Relaxed structures: CuGa2 with Ni on 1 of 7 Cu sites and Al on 3 of 14 Ga sites

The cell and atoms relaxed within their starting symmetry. The learned potential PET-MAD chose the sites of any additives.

The crystal (Al3Cu6Ga11Ni), relaxed in r2SCAN:
21
Lattice="6.2801 0.0003 0.0035 1.2564 6.8401 -0.0412 2.5162 2.0526 7.3339" pbc="T T T"
Ga 4.364 1.68 0.367
Ga 6.887 4.51 0.66
Ni 5.018 6.148 1.009
Ga 1.905 0.971 1.406
Al 4.429 3.832 1.724
Cu 2.505 5.452 2.082
Ga 6.875 7.147 2.387
Ga 1.91 3.065 2.744
Cu 6.314 4.758 3.142
Al 4.419 6.422 3.409
Ga 5.654 2.377 3.816
Cu 3.77 4.083 4.193
Ga 8.189 5.836 4.538
Ga 3.127 1.671 4.869
Cu 7.551 3.425 5.217
Ga 5.666 5.151 5.587
Al 8.14 7.93 5.941
Cu 5.004 2.763 6.258
Ga 3.129 4.463 6.664
Ga 5.677 7.225 6.974
Cu 2.513 2.074 7.31
